Relaxed surfaces of YPt2B (P6222)

Miller indices refer to the conventional cell with roughly a = 5.3 Å, c = 7.9 Å. A slab's termination, or an adsorbate's site, needn't be the most stable one. Unless it was free, the lattice is the bulk crystal's, which may come from another functional.

A (11-21) slab (24 B, 48 Pt and 24 Y atoms), relaxed in r2SCAN with the first 42 atoms held:
96
Lattice="9.5777 0 0 0.7067 16.1604 0 0 0 25.3948" pbc="T T F"
Pt 0.052 0.83 10.908
Pt 5.194 8.911 10.908
Y 6.61 6.257 11.015
Y 2.174 14.337 11.015
Pt 8.026 3.604 11.122
Pt 3.59 11.684 11.122
Pt 5.819 1.59 11.436
Pt 4.466 4.055 11.436
Y 2.924 6.863 11.436
Pt 1.383 9.671 11.436
Pt 9.608 12.135 11.436
Y 8.067 14.943 11.436
Pt 2.935 0.809 11.749
Pt 8.077 8.89 11.749
Y 1.457 3.428 11.856
Y 6.599 11.509 11.856
Pt 9.556 6.047 11.963
Pt 5.121 14.128 11.963
B 9.92 8.074 12.277
B 5.485 16.154 12.277
B 1.093 0.6 12.697
B 6.235 8.68 12.697
B 4.767 5.246 13.118
B 9.909 13.326 13.118
Pt 6.673 4.465 13.431
Pt 2.237 12.545 13.431
Y 8.088 1.811 13.539
Y 3.653 9.891 13.539
Pt 5.069 7.238 13.646
Pt 10.211 15.318 13.646
Y 4.403 2.417 13.959
Pt 2.862 5.225 13.959
Pt 1.509 7.689 13.959
Y 9.545 10.497 13.959
Pt 8.004 13.305 13.959
Pt 6.651 15.769 13.959
Pt 9.556 4.444 14.273
Pt 5.121 12.524 14.273
Y 8.077 7.063 14.38
Y 3.642 15.143 14.38
Pt 1.457 1.601 14.487
Pt 6.599 9.682 14.487
B 2.507 1.302 8.007
B 1.732 14.005 8.235
B 6.263 6.119 8.257
Pt 8.094 5.285 8.467
Pt 3.621 13.319 8.476
Y 9.574 2.623 8.564
Y 5.141 10.695 8.579
Pt 2.062 16.01 8.61
Pt 6.751 8.032 8.803
Pt 7.336 0.405 8.935
Y 5.852 3.255 8.917
Pt 4.345 6.221 8.87
Pt 2.877 8.541 8.919
Y 1.38 11.293 8.931
Pt 9.402 14.16 8.894
Pt 1.501 5.165 9.241
Pt 6.614 13.228 9.186
Y 9.616 7.797 9.328
Y 5.164 15.86 9.309
Pt 3.045 2.485 9.455
Pt 8.036 10.45 9.511
B 8.488 12.483 9.648
B 3.437 4.573 9.651
B 9.258 4.997 10.164
B 4.818 13.095 10.161
B 7.71 1.588 10.533
B 3.276 9.668 10.548
B 6.991 11.708 14.85
B 1.848 3.625 14.858
B 7.705 4.159 15.231
B 3.287 12.243 15.235
B 1.662 8.849 15.718
B 6.219 0.729 15.771
Pt 8.192 0.034 15.884
Pt 3.621 8.06 15.932
Y 5.201 5.348 16.086
Y 0.711 13.441 16.071
Pt 6.637 2.71 16.208
Pt 2.16 10.805 16.159
Pt 3.069 3.312 16.444
Pt 4.293 0.835 16.486
Y 1.481 6.083 16.483
Pt 9.39 8.996 16.541
Pt 8.123 11.439 16.497
Y 6.589 14.177 16.453
Pt 2.081 15.972 16.589
Y 9.553 2.574 16.811
Pt 6.679 8.036 16.782
Y 5.125 10.714 16.842
Pt 8.169 5.289 16.916
Pt 3.652 13.386 16.93
B 3.97 15.38 17.114
B 8.557 7.259 17.169
B 4.85 7.841 17.421

A (11-21) slab (24 B, 48 Pt and 24 Y atoms), relaxed in r2SCAN with the first 49 atoms held:
96
Lattice="9.5777 0 0 0.7067 16.1604 0 0 0 25.3948" pbc="T T F"
B 4.85 7.841 6.724
B 8.557 7.259 6.976
B 3.97 15.38 7.03
Pt 8.169 5.289 7.229
Pt 3.652 13.386 7.215
Y 9.553 2.574 7.334
Y 5.125 10.714 7.303
Pt 6.679 8.036 7.363
Pt 9.39 8.996 7.604
Pt 8.123 11.439 7.648
Pt 2.081 15.972 7.556
Pt 4.293 0.835 7.658
Pt 3.069 3.312 7.701
Y 1.481 6.083 7.662
Y 6.589 14.177 7.692
Pt 6.637 2.71 7.937
Pt 2.16 10.805 7.986
Y 5.201 5.348 8.058
Y 0.711 13.441 8.074
Pt 3.621 8.06 8.213
Pt 8.192 0.034 8.261
B 6.219 0.729 8.373
B 1.662 8.849 8.426
B 7.705 4.159 8.914
B 3.287 12.243 8.91
B 1.848 3.625 9.287
B 6.991 11.708 9.295
Pt 1.457 1.601 9.658
Pt 6.599 9.682 9.658
Y 8.077 7.063 9.765
Y 3.642 15.143 9.765
Pt 9.556 4.444 9.872
Pt 5.121 12.524 9.872
Y 4.403 2.417 10.186
Pt 2.862 5.225 10.186
Pt 1.509 7.689 10.186
Y 9.545 10.497 10.186
Pt 8.004 13.305 10.186
Pt 6.651 15.769 10.186
Pt 5.069 7.238 10.499
Pt 10.211 15.318 10.499
Y 8.088 1.811 10.606
Y 3.653 9.891 10.606
Pt 6.673 4.465 10.713
Pt 2.237 12.545 10.713
B 4.767 5.246 11.027
B 9.909 13.326 11.027
B 1.093 0.6 11.447
B 6.235 8.68 11.447
B 0.36 8.053 11.883
B 5.493 16.131 11.885
Pt 9.507 6.034 12.186
Pt 5.062 14.112 12.187
Y 1.491 3.445 12.257
Y 6.63 11.513 12.276
Pt 2.946 0.829 12.394
Pt 8.08 8.868 12.374
Pt 5.811 1.593 12.707
Pt 4.519 4.069 12.726
Y 2.938 6.88 12.744
Pt 1.365 9.681 12.7
Pt 9.596 12.144 12.727
Y 8.059 14.944 12.741
Pt 8.005 3.569 13.021
Pt 3.569 11.657 13.013
Y 6.581 6.291 13.11
Y 2.133 14.337 13.094
Pt 0.069 0.891 13.24
Pt 5.194 8.998 13.218
B 7.7 1.571 13.63
B 3.249 9.664 13.617
B 9.235 4.973 13.975
B 4.785 13.075 13.981
B 3.441 4.582 14.484
B 8.462 12.478 14.511
Pt 8.036 10.438 14.624
Pt 3.056 2.495 14.682
Y 9.603 7.793 14.816
Y 5.146 15.86 14.833
Pt 1.496 5.168 14.876
Pt 6.586 13.234 14.955
Pt 7.326 0.399 15.229
Y 5.859 3.258 15.238
Pt 2.865 8.541 15.245
Y 1.367 11.291 15.217
Pt 4.341 6.226 15.287
Pt 6.729 8.05 15.333
Pt 9.382 14.151 15.262
Pt 2.054 16.01 15.519
Y 9.585 2.636 15.582
Y 5.135 10.708 15.575
Pt 8.093 5.29 15.677
Pt 3.609 13.32 15.669
B 6.266 6.133 15.878
B 1.72 14.008 15.893
B 2.49 1.311 16.118

A (11-21) slab with C added as an adsorbate (24 B, 1 C, 48 Pt and 24 Y atoms), relaxed in r2SCAN with the first 49 atoms held:
97
Lattice="9.5777 0 0 0.7067 16.1604 0 0 0 25.3948" pbc="T T F"
B 2.507 1.302 6.757
B 6.263 6.119 7.007
B 1.732 14.005 6.985
Pt 8.094 5.285 7.217
Pt 3.621 13.319 7.226
Y 9.574 2.623 7.314
Y 5.141 10.695 7.329
Pt 2.062 16.01 7.36
Pt 4.345 6.221 7.62
Pt 6.751 8.032 7.553
Pt 9.402 14.16 7.644
Pt 7.336 0.405 7.685
Y 5.852 3.255 7.667
Pt 2.877 8.541 7.669
Y 1.38 11.293 7.681
Pt 6.614 13.228 7.936
Pt 1.501 5.165 7.991
Y 9.616 7.797 8.078
Y 5.164 15.86 8.059
Pt 3.045 2.485 8.205
Pt 8.036 10.45 8.261
B 3.437 4.573 8.401
B 8.488 12.483 8.398
B 9.258 4.997 8.914
B 4.818 13.095 8.911
B 7.71 1.588 9.283
B 3.276 9.668 9.298
Pt 0.052 0.83 9.658
Pt 5.194 8.911 9.658
Y 6.61 6.257 9.765
Y 2.174 14.337 9.765
Pt 8.026 3.604 9.872
Pt 3.59 11.684 9.872
Pt 5.819 1.59 10.186
Pt 4.466 4.055 10.186
Y 2.924 6.863 10.186
Pt 1.383 9.671 10.186
Pt 9.608 12.135 10.186
Y 8.067 14.943 10.186
Pt 2.935 0.809 10.499
Pt 8.077 8.89 10.499
Y 1.457 3.428 10.606
Y 6.599 11.509 10.606
Pt 9.556 6.047 10.713
Pt 5.121 14.128 10.713
B 9.92 8.074 11.027
B 5.485 16.154 11.027
B 1.093 0.6 11.447
B 6.235 8.68 11.447
B 4.788 5.188 11.895
B 9.87 13.313 11.871
Pt 6.73 4.493 12.2
Y 3.603 9.863 12.224
Pt 2.225 12.58 12.165
Y 8.058 1.775 12.266
Pt 5.131 7.187 12.353
Pt 10.206 15.309 12.362
Y 4.403 2.409 12.747
Pt 2.883 5.253 12.712
Pt 1.526 7.705 12.734
Pt 7.977 13.295 12.744
Pt 6.613 15.736 12.737
Y 9.494 10.515 12.759
Pt 9.597 4.447 13.03
Pt 5.066 12.536 13.003
Y 8.046 7.137 13.148
Y 3.611 15.21 13.092
Pt 1.38 1.671 13.202
Pt 6.411 9.707 13.243
B 1.895 3.656 13.615
B 6.903 11.707 13.566
B 7.76 4.07 13.97
B 3.224 12.321 13.965
B 6.184 0.683 14.529
B 1.98 8.882 14.465
Pt 8.17 0.028 14.609
Pt 3.825 7.893 14.593
Y 0.655 13.55 14.82
Y 5.253 5.26 14.869
Pt 2.008 10.911 14.878
Pt 6.66 2.643 14.957
Pt 9.636 8.763 15.148
Pt 3.06 3.283 15.227
Y 1.499 6.095 15.218
Pt 8.003 11.579 15.232
Y 6.5 14.128 15.224
Pt 4.272 0.832 15.267
Pt 2.056 16.05 15.316
B 5.644 7.831 15.525
Y 9.571 2.553 15.604
Y 4.8 10.636 15.596
Pt 8.177 5.109 15.688
Pt 3.55 13.422 15.678
C 6.933 7.108 15.801
B 8.442 7.182 15.855
B 3.913 15.403 15.874
Pt 7.13 9.248 16.033

A (11-21) slab with C added as an adsorbate (24 B, 1 C, 48 Pt and 24 Y atoms), relaxed in r2SCAN with the first 49 atoms held:
97
Lattice="9.5777 0 0 0.7067 16.1604 0 0 0 25.3948" pbc="T T F"
B 2.507 1.302 6.757
B 6.263 6.119 7.007
B 1.732 14.005 6.985
Pt 8.094 5.285 7.217
Pt 3.621 13.319 7.226
Y 9.574 2.623 7.314
Y 5.141 10.695 7.329
Pt 2.062 16.01 7.36
Pt 4.345 6.221 7.62
Pt 6.751 8.032 7.553
Pt 9.402 14.16 7.644
Pt 7.336 0.405 7.685
Y 5.852 3.255 7.667
Pt 2.877 8.541 7.669
Y 1.38 11.293 7.681
Pt 6.614 13.228 7.936
Pt 1.501 5.165 7.991
Y 9.616 7.797 8.078
Y 5.164 15.86 8.059
Pt 3.045 2.485 8.205
Pt 8.036 10.45 8.261
B 3.437 4.573 8.401
B 8.488 12.483 8.398
B 9.258 4.997 8.914
B 4.818 13.095 8.911
B 7.71 1.588 9.283
B 3.276 9.668 9.298
Pt 0.052 0.83 9.658
Pt 5.194 8.911 9.658
Y 6.61 6.257 9.765
Y 2.174 14.337 9.765
Pt 8.026 3.604 9.872
Pt 3.59 11.684 9.872
Pt 5.819 1.59 10.186
Pt 4.466 4.055 10.186
Y 2.924 6.863 10.186
Pt 1.383 9.671 10.186
Pt 9.608 12.135 10.186
Y 8.067 14.943 10.186
Pt 2.935 0.809 10.499
Pt 8.077 8.89 10.499
Y 1.457 3.428 10.606
Y 6.599 11.509 10.606
Pt 9.556 6.047 10.713
Pt 5.121 14.128 10.713
B 9.92 8.074 11.027
B 5.485 16.154 11.027
B 1.093 0.6 11.447
B 6.235 8.68 11.447
B 4.782 5.223 11.9
B 9.914 13.304 11.869
Pt 6.719 4.487 12.193
Y 3.645 9.911 12.226
Pt 2.278 12.61 12.197
Y 8.066 1.788 12.278
Pt 5.061 7.231 12.395
Pt 10.213 15.303 12.368
Y 4.409 2.411 12.742
Pt 2.86 5.25 12.715
Pt 1.506 7.685 12.72
Y 9.517 10.505 12.719
Pt 7.998 13.306 12.693
Pt 6.638 15.766 12.736
Pt 9.598 4.418 13.019
Pt 5.164 12.537 13.013
Y 8.091 7.069 13.134
Y 3.628 15.192 13.098
Pt 1.372 1.656 13.201
Pt 6.523 9.684 13.246
B 1.885 3.661 13.643
B 7.006 11.697 13.618
B 7.744 4.186 14.001
B 3.325 12.295 13.98
B 1.799 8.903 14.39
B 6.269 0.715 14.538
Pt 8.232 0.019 14.633
Pt 3.756 8.25 14.646
Y 0.703 13.467 14.822
Y 5.123 5.283 14.881
Pt 2.149 10.876 14.884
Pt 6.675 2.705 14.959
Pt 4.338 0.765 15.234
Pt 3.045 3.136 15.206
Pt 9.484 8.956 15.222
Pt 8.142 11.386 15.247
Y 6.581 14.147 15.199
Pt 2.101 16.013 15.331
Y 1.656 6.183 15.401
Y 9.554 2.593 15.559
Pt 6.731 8.105 15.601
Y 5.115 10.691 15.6
Pt 8.138 5.314 15.694
Pt 3.648 13.354 15.716
B 8.573 7.288 15.919
B 3.959 15.343 15.856
C 3.769 6.706 16.296
B 4.961 7.496 16.353

A (11-21) slab with O added as an adsorbate (24 B, 1 O, 48 Pt and 24 Y atoms), relaxed in r2SCAN with the first 49 atoms held:
97
Lattice="9.5777 0 0 0.7067 16.1604 0 0 0 25.3948" pbc="T T F"
B 2.507 1.302 6.757
B 6.263 6.119 7.007
B 1.732 14.005 6.985
Pt 8.094 5.285 7.217
Pt 3.621 13.319 7.226
Y 9.574 2.623 7.314
Y 5.141 10.695 7.329
Pt 2.062 16.01 7.36
Pt 4.345 6.221 7.62
Pt 6.751 8.032 7.553
Pt 9.402 14.16 7.644
Pt 7.336 0.405 7.685
Y 5.852 3.255 7.667
Pt 2.877 8.541 7.669
Y 1.38 11.293 7.681
Pt 6.614 13.228 7.936
Pt 1.501 5.165 7.991
Y 9.616 7.797 8.078
Y 5.164 15.86 8.059
Pt 3.045 2.485 8.205
Pt 8.036 10.45 8.261
B 3.437 4.573 8.401
B 8.488 12.483 8.398
B 9.258 4.997 8.914
B 4.818 13.095 8.911
B 7.71 1.588 9.283
B 3.276 9.668 9.298
Pt 0.052 0.83 9.658
Pt 5.194 8.911 9.658
Y 6.61 6.257 9.765
Y 2.174 14.337 9.765
Pt 8.026 3.604 9.872
Pt 3.59 11.684 9.872
Pt 5.819 1.59 10.186
Pt 4.466 4.055 10.186
Y 2.924 6.863 10.186
Pt 1.383 9.671 10.186
Pt 9.608 12.135 10.186
Y 8.067 14.943 10.186
Pt 2.935 0.809 10.499
Pt 8.077 8.89 10.499
Y 1.457 3.428 10.606
Y 6.599 11.509 10.606
Pt 9.556 6.047 10.713
Pt 5.121 14.128 10.713
B 9.92 8.074 11.027
B 5.485 16.154 11.027
B 1.093 0.6 11.447
B 6.235 8.68 11.447
B 4.772 5.222 11.9
B 9.902 13.303 11.875
Pt 6.709 4.49 12.19
Y 3.632 9.923 12.188
Pt 2.265 12.605 12.186
Y 8.064 1.787 12.272
Pt 5.078 7.227 12.406
Pt 10.211 15.305 12.368
Y 4.397 2.398 12.735
Pt 1.497 7.698 12.733
Y 9.505 10.506 12.737
Pt 7.99 13.309 12.697
Pt 6.631 15.757 12.734
Pt 2.874 5.261 12.762
Pt 9.598 4.446 13.022
Pt 5.14 12.529 13.013
Y 8.086 7.085 13.127
Y 3.623 15.189 13.1
Pt 1.364 1.656 13.201
Pt 6.516 9.691 13.24
B 1.872 3.661 13.637
B 6.993 11.699 13.604
B 7.752 4.164 13.979
B 3.294 12.276 13.978
B 6.255 0.711 14.524
Pt 3.67 8.341 14.535
B 1.632 8.892 14.477
Pt 8.229 0.033 14.625
Y 0.704 13.475 14.823
Pt 6.682 2.693 14.945
Y 5.142 5.196 14.883
Pt 2.116 10.864 14.886
Pt 4.328 0.782 15.236
Pt 3.012 3.134 15.215
Y 6.581 14.153 15.207
Pt 9.322 8.962 15.274
Pt 8.116 11.442 15.257
Pt 2.107 16.024 15.33
Y 1.634 6.175 15.362
Pt 6.369 7.895 15.502
Y 9.559 2.606 15.57
Y 5.093 10.701 15.574
Pt 8.124 5.302 15.67
Pt 3.642 13.369 15.696
B 8.322 7.31 15.86
B 3.968 15.354 15.86
B 4.479 7.389 16.206
O 3.752 6.32 16.499

A (11-21) slab with O added as an adsorbate (24 B, 1 O, 48 Pt and 24 Y atoms), relaxed in r2SCAN with the first 49 atoms held:
97
Lattice="9.5777 0 0 0.7067 16.1604 0 0 0 25.3948" pbc="T T F"
B 2.507 1.302 6.757
B 6.263 6.119 7.007
B 1.732 14.005 6.985
Pt 8.094 5.285 7.217
Pt 3.621 13.319 7.226
Y 9.574 2.623 7.314
Y 5.141 10.695 7.329
Pt 2.062 16.01 7.36
Pt 4.345 6.221 7.62
Pt 6.751 8.032 7.553
Pt 9.402 14.16 7.644
Pt 7.336 0.405 7.685
Y 5.852 3.255 7.667
Pt 2.877 8.541 7.669
Y 1.38 11.293 7.681
Pt 6.614 13.228 7.936
Pt 1.501 5.165 7.991
Y 9.616 7.797 8.078
Y 5.164 15.86 8.059
Pt 3.045 2.485 8.205
Pt 8.036 10.45 8.261
B 3.437 4.573 8.401
B 8.488 12.483 8.398
B 9.258 4.997 8.914
B 4.818 13.095 8.911
B 7.71 1.588 9.283
B 3.276 9.668 9.298
Pt 0.052 0.83 9.658
Pt 5.194 8.911 9.658
Y 6.61 6.257 9.765
Y 2.174 14.337 9.765
Pt 8.026 3.604 9.872
Pt 3.59 11.684 9.872
Pt 5.819 1.59 10.186
Pt 4.466 4.055 10.186
Y 2.924 6.863 10.186
Pt 1.383 9.671 10.186
Pt 9.608 12.135 10.186
Y 8.067 14.943 10.186
Pt 2.935 0.809 10.499
Pt 8.077 8.89 10.499
Y 1.457 3.428 10.606
Y 6.599 11.509 10.606
Pt 9.556 6.047 10.713
Pt 5.121 14.128 10.713
B 9.92 8.074 11.027
B 5.485 16.154 11.027
B 1.093 0.6 11.447
B 6.235 8.68 11.447
B 4.772 5.222 11.886
B 9.912 13.303 11.878
Pt 6.703 4.486 12.178
Pt 2.272 12.588 12.187
Y 8.054 1.781 12.272
Y 3.627 9.878 12.289
Pt 5.069 7.23 12.376
Pt 10.214 15.309 12.373
Y 4.384 2.411 12.745
Pt 2.858 5.251 12.71
Pt 1.492 7.685 12.733
Y 9.52 10.502 12.729
Pt 7.996 13.316 12.697
Pt 6.627 15.771 12.733
Pt 9.582 4.439 13.01
Pt 5.147 12.551 13.005
Y 8.067 7.098 13.075
Y 3.623 15.196 13.102
Pt 1.371 1.654 13.212
Pt 6.481 9.715 13.256
B 1.866 3.648 13.618
B 6.986 11.712 13.616
B 7.74 4.154 13.969
B 3.318 12.272 13.983
B 6.213 0.74 14.53
B 1.739 8.836 14.521
Pt 8.182 0.028 14.621
Pt 3.647 7.918 14.671
Y 5.15 5.317 14.829
Y 0.698 13.477 14.816
Pt 6.624 2.724 14.929
Pt 2.124 10.843 14.857
Pt 3.001 3.297 15.248
Y 1.427 6.079 15.24
Pt 9.391 8.939 15.222
Pt 8.149 11.442 15.237
Y 6.579 14.195 15.201
Pt 4.29 0.866 15.255
Pt 6.503 7.828 15.338
Pt 2.065 16.021 15.321
Y 9.531 2.599 15.57
Pt 8.105 5.293 15.659
Y 5.089 10.806 15.697
Pt 3.627 13.436 15.672
B 8.424 7.285 15.838
B 3.945 15.424 15.861
B 4.598 8.288 16.408
O 4.781 9.244 17.248

A (11-21) slab (24 B, 48 Pt and 24 Y atoms), relaxed in r2SCAN with the first 49 atoms held:
96
Lattice="9.5777 0 0 0.7067 16.1604 0 0 0 25.3948" pbc="T T F"
B 2.507 1.302 6.757
B 6.263 6.119 7.007
B 1.732 14.005 6.985
Pt 8.094 5.285 7.217
Pt 3.621 13.319 7.226
Y 9.574 2.623 7.314
Y 5.141 10.695 7.329
Pt 2.062 16.01 7.36
Pt 4.345 6.221 7.62
Pt 6.751 8.032 7.553
Pt 9.402 14.16 7.644
Pt 7.336 0.405 7.685
Y 5.852 3.255 7.667
Pt 2.877 8.541 7.669
Y 1.38 11.293 7.681
Pt 6.614 13.228 7.936
Pt 1.501 5.165 7.991
Y 9.616 7.797 8.078
Y 5.164 15.86 8.059
Pt 3.045 2.485 8.205
Pt 8.036 10.45 8.261
B 3.437 4.573 8.401
B 8.488 12.483 8.398
B 9.258 4.997 8.914
B 4.818 13.095 8.911
B 7.71 1.588 9.283
B 3.276 9.668 9.298
Pt 0.052 0.83 9.658
Pt 5.194 8.911 9.658
Y 6.61 6.257 9.765
Y 2.174 14.337 9.765
Pt 8.026 3.604 9.872
Pt 3.59 11.684 9.872
Pt 5.819 1.59 10.186
Pt 4.466 4.055 10.186
Y 2.924 6.863 10.186
Pt 1.383 9.671 10.186
Pt 9.608 12.135 10.186
Y 8.067 14.943 10.186
Pt 2.935 0.809 10.499
Pt 8.077 8.89 10.499
Y 1.457 3.428 10.606
Y 6.599 11.509 10.606
Pt 9.556 6.047 10.713
Pt 5.121 14.128 10.713
B 9.92 8.074 11.027
B 5.485 16.154 11.027
B 1.093 0.6 11.447
B 6.235 8.68 11.447
B 4.78 5.225 11.892
B 9.915 13.303 11.878
Pt 6.715 4.502 12.184
Pt 2.272 12.588 12.194
Y 8.057 1.782 12.277
Y 3.63 9.884 12.258
Pt 5.054 7.239 12.398
Pt 10.219 15.308 12.377
Pt 2.864 5.24 12.712
Pt 1.485 7.656 12.713
Y 9.528 10.504 12.732
Pt 8.001 13.321 12.697
Pt 6.634 15.777 12.735
Y 4.401 2.419 12.752
Pt 9.598 4.438 13.027
Pt 5.152 12.534 13.008
Y 8.096 7.09 13.097
Y 3.633 15.19 13.1
Pt 1.383 1.647 13.218
Pt 6.54 9.696 13.246
B 1.875 3.638 13.636
B 6.999 11.714 13.608
B 7.736 4.171 13.976
B 3.324 12.251 13.982
B 1.658 8.852 14.449
B 6.229 0.74 14.54
Pt 8.196 0.026 14.627
Pt 3.615 8.057 14.674
Y 5.212 5.363 14.837
Y 0.716 13.451 14.819
Pt 6.64 2.731 14.95
Pt 2.164 10.812 14.876
Pt 3.082 3.315 15.224
Y 1.482 6.089 15.248
Y 6.584 14.178 15.206
Pt 4.302 0.843 15.254
Pt 9.395 9 15.295
Pt 8.128 11.443 15.254
Pt 2.079 15.998 15.325
Pt 6.679 8.041 15.521
Y 9.54 2.575 15.57
Y 5.11 10.721 15.597
Pt 8.172 5.294 15.666
Pt 3.648 13.397 15.678
B 3.959 15.391 15.85
B 8.555 7.264 15.908
B 4.849 7.867 16.165

A (11-20) slab (12 B, 24 Pt and 12 Y atoms), relaxed in r2SCAN with the first 24 atoms held:
48
Lattice="7.9631 0 0 0 9.2175 0 0 0 24.7261" pbc="T T F"
Pt 2.654 0.703 10.311
Pt 5.309 8.515 10.311
B 1.327 2.304 10.424
Y 5.309 2.304 10.424
Y 2.654 6.913 10.424
B 6.636 6.913 10.424
Pt 2.654 3.906 10.537
Pt 5.309 5.312 10.537
Y 0 0 11.754
B 3.982 0 11.754
Pt 0 3.203 11.754
Pt 0 6.014 11.754
Pt 5.309 3.906 12.972
Pt 2.654 5.312 12.972
Y 2.654 2.304 13.085
B 6.636 2.304 13.085
B 1.327 6.913 13.085
Y 5.309 6.913 13.085
Pt 5.309 0.703 13.198
Pt 2.654 8.515 13.198
Pt 0 1.406 14.415
Y 0 4.609 14.415
B 3.982 4.609 14.415
Pt 0 7.812 14.415
Pt 5.29 3.818 7.716
Pt 2.673 5.399 7.716
Y 2.683 2.318 7.831
Y 5.28 6.9 7.831
B 6.647 2.304 7.883
B 1.316 6.913 7.883
Pt 5.193 0.846 8.035
Pt 2.77 8.372 8.035
Pt 0.132 1.382 8.917
Pt 7.831 7.836 8.917
Y 0 4.609 9.039
B 3.982 4.609 9.084
Pt 2.451 0.625 15.705
Pt 5.512 8.592 15.705
B 1.226 2.374 15.821
Y 5.288 2.413 15.757
Pt 2.729 3.797 15.838
Pt 5.234 5.42 15.838
Y 2.675 6.804 15.757
B 6.737 6.844 15.821
B 3.982 0 16.707
Pt 7.766 3.255 16.925
Pt 0.197 5.962 16.925
Y 0 0 16.997

A (11-20) slab (12 B, 24 Pt and 12 Y atoms), relaxed in r2SCAN with the first 24 atoms held:
48
Lattice="7.9631 0 0 0 9.2175 0 0 0 24.7261" pbc="T T F"
Y 0 0 6.479
Pt 7.766 3.255 6.551
Pt 0.197 5.962 6.551
B 3.982 0 6.769
Pt 2.729 3.797 7.638
Pt 5.234 5.42 7.638
B 1.226 2.374 7.655
Y 5.288 2.413 7.719
Y 2.675 6.804 7.719
B 6.737 6.844 7.655
Pt 2.451 0.625 7.771
Pt 5.512 8.592 7.771
Pt 0 1.406 9.061
Y 0 4.609 9.061
B 3.982 4.609 9.061
Pt 0 7.812 9.061
Pt 5.309 0.703 10.278
Pt 2.654 8.515 10.278
Y 2.654 2.304 10.391
B 6.636 2.304 10.391
B 1.327 6.913 10.391
Y 5.309 6.913 10.391
Pt 5.309 3.906 10.504
Pt 2.654 5.312 10.504
Y 0 0 11.749
B 3.982 0 11.699
Pt 7.946 3.215 11.751
Pt 0.017 6.002 11.751
Pt 2.647 3.836 12.916
Pt 5.316 5.382 12.916
Y 5.323 2.292 13.022
Y 2.64 6.926 13.022
Pt 2.625 0.706 13.121
B 1.218 2.267 13.129
B 6.745 6.951 13.129
Pt 5.338 8.512 13.121
B 3.982 4.609 14.319
Y 0 4.609 14.464
Pt 0.116 1.355 14.654
Pt 7.848 7.863 14.654
Pt 5.192 0.832 15.422
Pt 2.771 8.386 15.422
Y 2.699 2.307 15.627
B 6.616 2.318 15.614
B 1.347 6.9 15.614
Y 5.264 6.91 15.627
Pt 5.272 3.845 15.729
Pt 2.691 5.373 15.729

A (11-20) slab with C added as an adsorbate (12 B, 1 C, 24 Pt and 12 Y atoms), relaxed in r2SCAN with the first 24 atoms held:
49
Lattice="7.9631 0 0 0 9.2175 0 0 0 24.7261" pbc="T T F"
Pt 5.29 3.818 6.466
Pt 2.673 5.399 6.466
Y 2.683 2.318 6.581
B 6.647 2.304 6.633
B 1.316 6.913 6.633
Y 5.28 6.9 6.581
Pt 5.193 0.846 6.785
Pt 2.77 8.372 6.785
Pt 0.132 1.382 7.667
Pt 7.831 7.836 7.667
Y 0 4.609 7.789
B 3.982 4.609 7.834
Pt 2.654 0.703 9.061
Pt 5.309 8.515 9.061
B 1.327 2.304 9.174
Y 5.309 2.304 9.174
Y 2.654 6.913 9.174
B 6.636 6.913 9.174
Pt 2.654 3.906 9.287
Pt 5.309 5.312 9.287
Y 0 0 10.504
B 3.982 0 10.504
Pt 0 3.203 10.504
Pt 0 6.014 10.504
Pt 5.311 3.9 11.695
Pt 2.73 5.327 11.699
Y 2.662 2.318 11.782
B 6.63 2.292 11.827
B 1.358 6.892 11.812
Y 5.336 6.937 11.871
Pt 5.264 0.724 11.988
Pt 2.686 8.479 11.971
Pt 7.952 1.362 13.128
Y 0.012 4.598 13.18
B 4.03 4.625 13.188
Pt 0.062 7.824 13.158
Pt 2.669 0.725 14.276
B 1.324 2.286 14.445
Pt 5.563 8.592 14.523
Y 5.32 2.333 14.55
Pt 2.77 3.774 14.564
Pt 5.295 5.426 14.585
Y 2.656 6.767 14.622
B 6.793 6.907 14.614
Pt 7.877 3.117 15.619
Pt 0.149 5.816 15.663
B 3.978 8.881 15.739
Y 0.3 9.175 15.84
C 2.605 8.694 16.114

A (11-20) slab with C added as an adsorbate (12 B, 1 C, 24 Pt and 12 Y atoms), relaxed in r2SCAN with the first 24 atoms held:
49
Lattice="7.9631 0 0 0 9.2175 0 0 0 24.7261" pbc="T T F"
Y 0 0 6.479
Pt 7.766 3.255 6.551
Pt 0.197 5.962 6.551
B 3.982 0 6.769
Pt 2.729 3.797 7.638
Pt 5.234 5.42 7.638
B 1.226 2.374 7.655
Y 5.288 2.413 7.719
Y 2.675 6.804 7.719
B 6.737 6.844 7.655
Pt 2.451 0.625 7.771
Pt 5.512 8.592 7.771
Pt 0 1.406 9.061
Y 0 4.609 9.061
B 3.982 4.609 9.061
Pt 0 7.812 9.061
Pt 5.309 0.703 10.278
Pt 2.654 8.515 10.278
Y 2.654 2.304 10.391
B 6.636 2.304 10.391
B 1.327 6.913 10.391
Y 5.309 6.913 10.391
Pt 5.309 3.906 10.504
Pt 2.654 5.312 10.504
B 3.985 0.001 11.711
Pt 7.934 3.223 11.741
Pt 0.013 6.002 11.741
Y 7.948 9.198 11.724
Pt 2.613 3.841 12.942
Pt 5.309 5.347 12.921
B 1.21 2.214 13.04
Y 2.656 6.927 13.024
Pt 2.638 0.716 13.137
Y 5.324 2.292 13.062
B 6.705 6.915 13.114
Pt 5.34 8.518 13.156
B 3.976 4.599 14.344
Pt 0.074 1.238 14.491
Y 0.053 4.614 14.512
Pt 7.886 7.835 14.566
Pt 5.224 0.927 15.448
Pt 2.841 8.431 15.418
B 1.386 6.964 15.586
Y 5.298 6.961 15.633
Y 2.546 2.355 15.697
Pt 5.09 3.771 15.831
Pt 2.794 5.509 15.762
B 6.712 2.373 15.933
C 0.164 2.732 16.027
